Relaxed surfaces of SrIn2Se4 (Fddd)

Miller indices refer to the conventional cell with roughly a = 13.6 Å, b = 22.1 Å, c = 22.2 Å. A slab's termination, or an adsorbate's site, needn't be the most stable one. Unless it was free, the lattice is the bulk crystal's, which may come from another functional.

A (011) slab (32 In, 64 Se and 16 Sr atoms), relaxed in r2SCAN with the first 40 atoms held:
112
Lattice="13.6214 0 0 0 15.668 0 0 0 30.0626" pbc="T T F"
In 4.61 3.137 12.245
In 2.201 10.971 12.245
In 11.92 3.793 12.922
In 8.512 11.626 12.922
Sr 1.703 0.068 13.095
Sr 8.513 0.068 13.095
Sr 5.108 7.902 13.095
Sr 11.919 7.902 13.095
In 8.512 4.178 13.268
In 11.92 12.012 13.268
In 2.201 4.833 13.945
In 4.61 12.667 13.945
Se 3.422 2.585 14.505
Se 10.197 2.594 14.492
Se 13.373 5.339 14.488
Se 6.703 5.467 14.529
Se 3.388 10.419 14.505
Se 10.235 10.428 14.492
Se 7.059 13.173 14.488
Se 0.108 13.301 14.529
Se 3.513 6.474 15.534
Se 3.298 14.308 15.534
Se 6.83 1.471 15.617
Se 13.604 1.485 15.609
Se 6.828 9.319 15.609
Se 13.602 9.305 15.617
Se 10.465 6.516 15.662
Se 9.968 14.35 15.662
In 8.015 7.06 16.166
In 12.417 14.894 16.166
In 1.704 7.738 16.82
In 5.107 15.572 16.82
Sr 5.108 4.037 16.97
Sr 1.703 11.871 16.97
Sr 11.919 3.953 17.054
Sr 8.513 11.787 17.054
In 8.514 0.251 17.204
In 11.918 8.085 17.204
In 1.204 0.93 17.857
In 5.606 8.764 17.857
Se 0.394 1.603 7.748
Se 7.164 1.644 7.681
Se 6.417 9.437 7.748
Se 13.268 9.478 7.681
Se 2.917 6.478 7.754
Se 9.638 6.659 7.769
Se 3.894 14.312 7.754
Se 10.795 14.493 7.769
In 4.914 7.644 8.826
In 1.896 15.478 8.826
In 8.819 0.001 8.89
In 11.613 7.835 8.89
In 5.442 0.306 9.066
In 1.369 8.14 9.066
In 12.244 0.478 9.343
In 8.188 8.312 9.343
Sr 8.561 4.118 9.351
Sr 11.871 11.952 9.351
Sr 1.493 4.015 9.568
Sr 5.318 11.849 9.568
Se 3.508 1.478 10.441
Se 6.599 6.495 10.436
Se 13.376 6.561 10.403
Se 3.302 9.312 10.441
Se 0.212 14.329 10.436
Se 7.056 14.395 10.403
Se 10.189 1.579 10.49
Se 10.244 9.413 10.49
Se 0.06 2.408 11.708
Se 7.059 2.608 11.71
Se 3.394 5.387 11.696
Se 10.208 5.438 11.744
Se 6.751 10.242 11.708
Se 13.374 10.442 11.71
Se 3.416 13.221 11.696
Se 10.224 13.272 11.744
Se 3.648 1.502 18.344
Se 3.162 9.336 18.344
Se 0.049 6.457 18.357
Se 6.79 6.495 18.397
Se 0.021 14.329 18.397
Se 6.761 14.291 18.357
Se 10.252 1.612 18.491
Se 10.18 9.446 18.491
Se 6.731 2.526 19.514
Se 0.08 10.36 19.514
Se 10.534 5.339 19.639
Se 9.898 13.173 19.639
Se 3.597 5.39 19.743
Se 3.213 13.224 19.743
Se 0.138 2.495 19.761
Se 6.672 10.329 19.761
In 8.893 3.478 20.626
Sr 8.679 7.769 20.607
In 11.539 11.312 20.626
Sr 11.753 15.603 20.607
Sr 5.123 0.006 20.715
Sr 1.688 7.84 20.715
In 2.06 3.748 21.078
In 4.751 11.582 21.078
In 5.447 4.125 21.174
In 1.364 11.959 21.174
In 12.125 4.161 21.318
In 8.307 11.995 21.318
Se 7.502 5.225 22.202
Se 12.93 13.059 22.202
Se 10.579 2.391 22.355
Se 3.842 2.454 22.428
Se 0.468 5.338 22.445
Se 9.853 10.225 22.355
Se 2.969 10.288 22.428
Se 6.343 13.172 22.445

A (121) slab (48 In, 96 Se and 24 Sr atoms), relaxed in r2SCAN with the first 56 atoms held:
168
Lattice="13.0166 0 0 1.2377 32.074 0 0 0 26.3474" pbc="T T F"
Se 8.285 12.169 11.747
Se 11.857 15.05 11.705
Se 2.412 28.241 11.736
Se 8.914 28.231 11.724
Se 12.476 31.129 11.748
Se 1.771 12.181 11.758
Se 5.377 14.917 11.83
Se 5.996 30.998 11.875
Se 3.202 6.402 12.305
Se 9.71 6.444 12.348
In 5.837 6.477 12.257
In 12.345 6.495 12.276
In 2.893 14.496 12.255
Se 3.645 22.397 12.344
In 1.012 22.476 12.315
In 7.52 22.472 12.311
In 3.512 30.552 12.275
Se 10.153 22.44 12.389
Se 6.499 8.983 12.61
Se 13.026 9.007 12.587
Se 7.114 25.034 12.618
Se 13.649 25.051 12.601
In 9.943 13.839 12.897
In 10.562 29.88 12.901
Sr 6.818 17.521 13.131
Sr 3.873 25.539 13.131
Sr 6.199 1.525 13.174
Sr 12.707 1.566 13.217
Sr 3.254 9.543 13.174
Sr 9.762 9.584 13.217
Sr 13.326 17.562 13.174
Sr 10.381 25.58 13.174
In 7.256 29.299 13.446
In 6.637 13.266 13.451
Se 2.932 2.054 13.746
Se 9.466 2.071 13.729
Se 10.081 18.123 13.737
Se 3.555 18.098 13.761
In 2.552 4.629 14.032
In 9.06 4.633 14.037
Se 6.427 4.665 13.959
Se 12.935 4.708 14.004
Se 6.87 20.662 13.999
Se 13.378 20.703 14.043
In 0.67 12.609 14.092
In 4.235 20.61 14.071
In 10.743 20.629 14.091
In 1.289 28.627 14.072
Se 11.203 12.188 14.518
Se 11.822 28.182 14.473
Se 4.723 12.055 14.643
Se 1.793 14.924 14.59
Se 8.295 14.936 14.6
Se 5.342 28.051 14.599
Se 2.39 30.939 14.612
Se 8.904 30.948 14.624
Se 5.016 0.306 7.642
Se 11.469 0.244 7.736
Se 5.71 16.309 7.653
Se 12.133 16.262 7.742
Se 1.936 3.111 7.784
Se 2.615 19.158 7.82
Se 8.669 2.928 8.051
Se 9.35 18.983 8.11
Se 9.887 13.271 8.234
Se 12.888 10.594 8.263
Se 6.386 10.65 8.321
Se 7.358 26.694 8.29
Se 13.886 26.658 8.254
Se 10.6 29.318 8.293
Se 3.291 13.304 8.421
Se 4.076 29.345 8.488
In 10.37 10.938 8.723
In 12.925 2.022 8.829
In 3.87 10.973 8.784
In 13.592 18.045 8.818
In 3.333 27.06 8.93
In 9.832 27.088 8.933
In 6.598 1.871 8.993
In 7.274 17.894 8.996
In 3.319 1.371 9.24
Sr 6.87 13.741 9.231
Sr 13.21 13.673 9.238
In 3.995 17.375 9.23
Sr 13.7 29.749 9.249
Sr 7.317 29.832 9.207
Sr 3.209 5.492 9.406
Sr 3.936 21.537 9.445
Sr 9.675 5.428 9.459
Sr 10.409 21.485 9.495
In 9.943 0.997 9.739
Se 6.451 6.313 9.692
Se 12.956 6.291 9.717
Se 7.155 22.337 9.694
Se 13.642 22.332 9.706
In 10.628 16.993 9.772
Se 3.15 8.78 9.86
Se 9.66 8.791 9.881
Se 4.089 24.831 9.903
Se 10.585 24.872 9.941
In 0.512 8.861 10.018
In 7.027 8.877 10.045
In 6.731 24.928 10.017
In 13.221 24.927 10.004
Se 1.99 16.316 10.527
Se 1.336 0.318 10.574
Se 4.838 3.047 10.586
Se 5.492 19.048 10.602
Se 7.708 0.179 10.701
Se 11.432 3.032 10.687
Se 8.37 16.189 10.695
Se 12.104 19.05 10.695
Se 8.873 26.926 15.647
Se 4.476 8.056 15.652
Se 11.088 8.058 15.745
Se 8.211 10.916 15.652
Se 5.148 24.073 15.66
Se 1.574 10.789 15.82
Se 11.742 24.058 15.761
Se 2.227 26.787 15.774
In 3.359 2.178 16.344
In 9.849 2.177 16.331
In 3.052 18.245 16.329
In 9.553 18.229 16.302
Se 5.995 2.234 16.407
Se 12.491 2.275 16.444
Se 6.92 18.315 16.466
Se 13.43 18.325 16.487
Se 2.938 4.773 16.642
In 5.952 10.112 16.575
Se 3.624 20.814 16.63
In 6.638 26.109 16.609
Se 9.425 4.769 16.653
Se 10.129 20.793 16.655
Sr 6.172 5.62 16.853
Sr 12.644 5.568 16.902
Sr 13.371 21.613 16.941
Sr 6.905 21.678 16.888
In 12.585 9.73 17.117
Sr 3.37 13.432 17.109
Sr 9.711 13.364 17.116
In 13.261 25.734 17.108
Sr 10.501 29.348 17.141
Sr 4.118 29.43 17.098
In 0.231 0.046 17.418
In 6.748 0.017 17.414
In 9.306 9.211 17.352
In 9.983 25.234 17.355
In 2.988 9.06 17.53
In 3.655 25.083 17.519
In 12.71 16.132 17.563
In 6.211 16.168 17.625
Se 13.29 13.801 17.927
Se 13.742 29.834 17.859
Se 10.195 16.455 18.027
Se 2.694 0.447 18.094
Se 9.222 0.411 18.058
Se 6.693 13.834 18.114
Se 3.692 16.511 18.085
Se 7.218 29.861 18.055
Se 7.23 8.122 18.237
Se 7.911 24.177 18.296
Se 0.948 7.947 18.528
Se 4.448 10.844 18.606
Se 1.627 23.994 18.563
Se 5.111 26.861 18.611
Se 10.87 10.796 18.694
Se 11.565 26.8 18.706

A (011) slab (32 In, 64 Se and 16 Sr atoms), relaxed in r2SCAN with the first 48 atoms held:
112
Lattice="13.6214 0 0 0 15.668 0 0 0 31.0679" pbc="T T F"
In 8.015 7.021 12.205
In 12.417 14.855 12.205
In 1.704 7.7 12.859
In 5.107 15.534 12.859
Sr 5.108 3.998 13.009
Sr 1.703 11.832 13.009
Sr 11.919 3.914 13.093
Sr 8.513 11.748 13.093
In 8.514 0.212 13.243
In 11.918 8.046 13.243
In 1.204 0.891 13.896
In 5.606 8.725 13.896
Se 3.654 1.435 14.401
Se 0.019 6.48 14.446
Se 3.157 9.269 14.401
Se 6.792 14.314 14.446
Se 10.324 1.476 14.529
Se 6.794 6.466 14.454
Se 10.108 9.31 14.529
Se 0.017 14.3 14.454
Se 13.514 2.484 15.534
Se 6.919 10.318 15.534
Se 6.562 2.612 15.575
Se 3.386 5.357 15.571
Se 10.233 5.365 15.557
Se 0.249 10.446 15.575
Se 3.424 13.191 15.571
Se 10.199 13.199 15.557
In 9.012 3.118 16.118
In 11.421 10.952 16.118
In 1.702 3.773 16.795
In 5.109 11.607 16.795
Sr 5.108 0.049 16.968
Sr 11.919 0.049 16.968
Sr 1.703 7.883 16.968
Sr 8.513 7.883 16.968
In 5.109 4.158 17.141
In 1.702 11.992 17.141
In 11.421 4.813 17.818
In 9.012 12.647 17.818
Se 3.424 2.574 18.364
Se 10.199 2.566 18.378
Se 0.249 5.319 18.36
Se 6.919 5.447 18.401
Se 3.386 10.408 18.364
Se 10.233 10.4 18.378
Se 6.562 13.153 18.36
Se 13.514 13.281 18.401
Se 7.229 2.583 7.619
Se 13.149 10.485 7.643
Se 3.733 5.527 7.719
Se 10.551 5.537 7.665
Se 9.856 13.425 7.657
Se 0.555 2.725 7.774
Se 3.065 13.461 7.758
In 8.02 11.272 8.429
In 1.491 11.641 8.736
In 5.268 3.733 8.757
In 12.167 3.866 8.888
In 8.81 4.17 8.992
In 11.462 12.053 9.046
In 1.988 4.384 9.348
Sr 8.503 15.655 9.303
Sr 1.667 0.226 9.355
Sr 11.867 8.052 9.382
Sr 4.84 7.826 9.616
In 4.466 12.856 9.897
Se 10.367 2.554 10.325
Se 3.243 10.526 10.336
Se 13.503 13.282 10.337
Se 3.633 2.565 10.394
Se 6.893 5.395 10.363
Se 6.911 13.154 10.406
Se 13.531 5.43 10.51
Se 10.093 10.396 10.453
Se 3.405 6.254 11.646
Se 6.805 9.264 11.628
Se 6.834 1.473 11.694
Se 13.577 1.477 11.678
Se 10.457 6.439 11.725
Se 13.611 9.322 11.712
Se 3.171 14.333 11.677
Se 9.965 14.285 11.736
Se 10.254 6.439 19.533
Se 6.816 9.213 19.525
Se 13.422 1.446 19.602
Se 3.463 14.266 19.559
Se 10.1 14.331 19.628
Se 6.603 1.48 19.663
Se 3.246 6.435 19.696
Se 0.181 9.265 19.874
In 5.712 6.937 20.167
Sr 8.496 3.945 20.635
Sr 12.044 11.785 20.582
In 1.398 15.315 20.728
Sr 1.653 3.831 20.755
Sr 5.164 11.745 20.781
In 11.99 7.697 21.042
In 8.192 15.551 21
In 4.82 0.201 21.155
In 11.746 0.3 21.223
In 1.956 7.974 21.361
In 7.877 8.687 21.899
Se 2.819 1.331 22.293
Se 9.787 1.487 22.344
Se 7.014 6.231 22.294
Se 10.362 9.368 22.332
Se 13.249 14.204 22.334
Se 0.189 6.351 22.42
Se 6.471 14.263 22.407
Se 3.538 9.823 22.536
Se 5.814 9.898 23.332

A (010) slab (16 In, 32 Se and 8 Sr atoms), relaxed in r2SCAN with the first 12 atoms held:
56
Lattice="13.0166 0 0 -5.8895 11.6081 0 0 0 26.5246" pbc="T T F"
Se 3.573 5.821 12.438
Se 10.063 5.787 12.438
Se 6.521 0.012 12.453
Se 7.114 11.596 12.453
Sr 3.254 0 13.233
Sr 9.762 0 13.173
Sr 6.818 5.804 13.233
Sr 0.309 5.804 13.292
Se 1.787 2.919 14.012
Se 8.301 2.918 14.027
Se -1.168 8.689 14.012
Se 5.334 8.69 14.027
Sr 9.762 0 8.335
Sr 0.309 5.804 8.31
Se 6.685 0.008 8.417
Se 6.951 11.6 8.417
Se 3.386 5.738 8.451
Se -2.767 5.87 8.451
Se 3.482 1.672 10.429
In 6.083 1.66 10.431
Se 6.718 4.136 10.371
In 9.294 4.372 10.38
In 4.342 7.236 10.38
Se 6.917 7.472 10.371
Se -2.863 9.936 10.429
In 7.553 9.948 10.431
In -0.438 1.577 10.466
In 2.987 4.139 10.538
In -2.368 7.47 10.538
In 1.057 10.031 10.466
Se 9.961 1.882 10.592
Se 0.316 4.012 10.635
Se 0.303 7.596 10.635
Se 3.675 9.726 10.592
Se 4.845 1.037 15.817
Se -4.226 10.571 15.817
Se 5.223 5.004 15.882
Se 8.412 6.604 15.882
Se 11.209 0.842 16.047
In 0.109 2.536 16.03
In 3.392 3.234 16
In 9.515 4.169 15.956
In 4.12 7.439 15.956
In -2.774 8.374 16
In 0.51 9.072 16.03
Se 2.427 10.767 16.047
In 7.367 1.566 16.065
Se -1.079 4.846 16.089
Se 1.698 6.762 16.089
In 6.269 10.042 16.065
Se 1.856 2.73 18.042
Se 8.251 3.072 18.022
Se 5.385 8.536 18.022
Se -1.237 8.878 18.042
Sr 3.254 0 18.077
Sr 6.818 5.804 18.206

A (131) slab (32 In, 64 Se and 16 Sr atoms), relaxed in r2SCAN with the first 39 atoms held:
112
Lattice="13.0166 0 0 -2.3259 20.6305 0 0 0 28.7098" pbc="T T F"
In 9.943 11.686 12.283
In 6.637 11.017 12.716
In 0.67 10.247 13.217
Sr 6.818 15.253 13.227
Sr 0.309 15.284 13.278
Se 3.645 20.189 13.402
In 1.012 20.272 13.389
In 7.52 20.269 13.384
Se 10.153 20.222 13.454
Se 4.723 9.597 13.65
Se 11.203 9.752 13.553
Se 4.738 5.409 13.94
Se 11.24 5.402 13.926
Se 10.081 15.725 13.939
Se 3.555 15.696 13.957
Se 2.958 2.112 14.17
Se 9.44 2.092 14.183
Se 1.793 12.422 14.155
Se 8.295 12.432 14.167
Se 1.785 8.239 14.512
Se 8.321 8.086 14.611
In 4.235 18.1 14.75
Se 0.362 18.197 14.74
Se 6.87 18.165 14.689
Sr 6.199 2.488 14.784
Sr 12.707 2.52 14.834
In 10.743 18.115 14.772
In 5.838 7.571 14.918
In -0.129 6.791 15.401
In 9.582 6.115 15.823
In 3.615 5.334 16.307
Sr 3.254 10.418 16.441
Sr 9.762 10.386 16.39
Se 6.765 15.339 16.485
Se 0.257 15.371 16.535
In 2.892 15.436 16.475
In 9.401 15.421 16.452
Se 1.132 4.82 16.613
Se 7.668 4.666 16.712
Se 5.714 15.133 7.699
Se -1.088 15.171 7.66
Se 8.933 18.352 8.162
Se 2.592 17.89 8.346
In 0.511 16.59 8.995
Sr 6.93 12.7 9.076
In 7.363 16.716 9.102
In 4.003 15.949 9.464
In 10.943 14.988 10.017
Se 3.168 4.553 10.234
Se 9.676 4.605 10.291
Se 2.012 14.615 10.44
Sr 10.331 19.814 10.357
Sr 3.939 19.917 10.39
Se 8.453 14.736 10.556
Se 8.284 10.332 10.739
Se 2.943 0.004 10.804
Se 9.455 0.05 10.808
Se -0.108 7.158 10.814
Se 1.777 10.206 10.839
Se 6.381 7.141 10.913
In 5.63 4.806 10.97
In 12.166 4.827 10.964
Se 5.57 17.3 11.042
Se -0.99 17.19 11.074
Se -1.082 13.015 11.4
Se 6.405 2.449 11.498
Se -0.119 2.459 11.524
In 2.518 2.485 11.598
In 9.051 2.511 11.619
Se 5.291 12.966 11.552
Sr 3.081 7.443 11.72
In 2.761 12.411 11.715
Sr 9.639 7.473 11.769
Se 7.597 0.602 16.988
Se 1.026 0.482 17.096
Se 0.039 10.782 17.09
Se 6.46 10.806 17.091
Se 4.746 7.453 17.281
Se 11.224 7.523 17.273
Se 10.093 17.794 17.32
Se 3.562 17.868 17.286
Se 4.542 3.166 17.616
Se 11.27 3.201 17.596
Se 10.074 13.278 17.633
Sr 0.352 18.518 17.744
Sr 6.909 18.579 17.746
In -0.277 13.238 17.886
In 6.037 13.28 17.916
Se 3.44 13.388 17.874
In 8.851 2.683 18.125
In 2.555 1.843 18.728
In 6.043 1.136 18.986
In 12.23 1.123 18.989
Sr -0.104 5.299 19.517
Sr 6.366 5.483 19.508
Se 9.484 10.134 19.539
In 6.816 10.375 19.644
In 0.5 10.399 19.666
Se 3.101 10.419 19.7
Se 8.083 20.32 19.847
Se 1.68 20.522 19.803
In 10.419 7.875 20.221
In 3.726 8.045 20.232
Se 3.094 5.675 20.281
Se 7.53 2.676 20.374
Se 9.591 5.594 20.443
Se 6.737 12.895 20.429
Se 0.857 2.504 20.525
Se -0.114 12.849 20.472
Sr 9.819 12.875 20.563
Se -0.174 8.279 20.963
Se 6.202 8.318 21.015
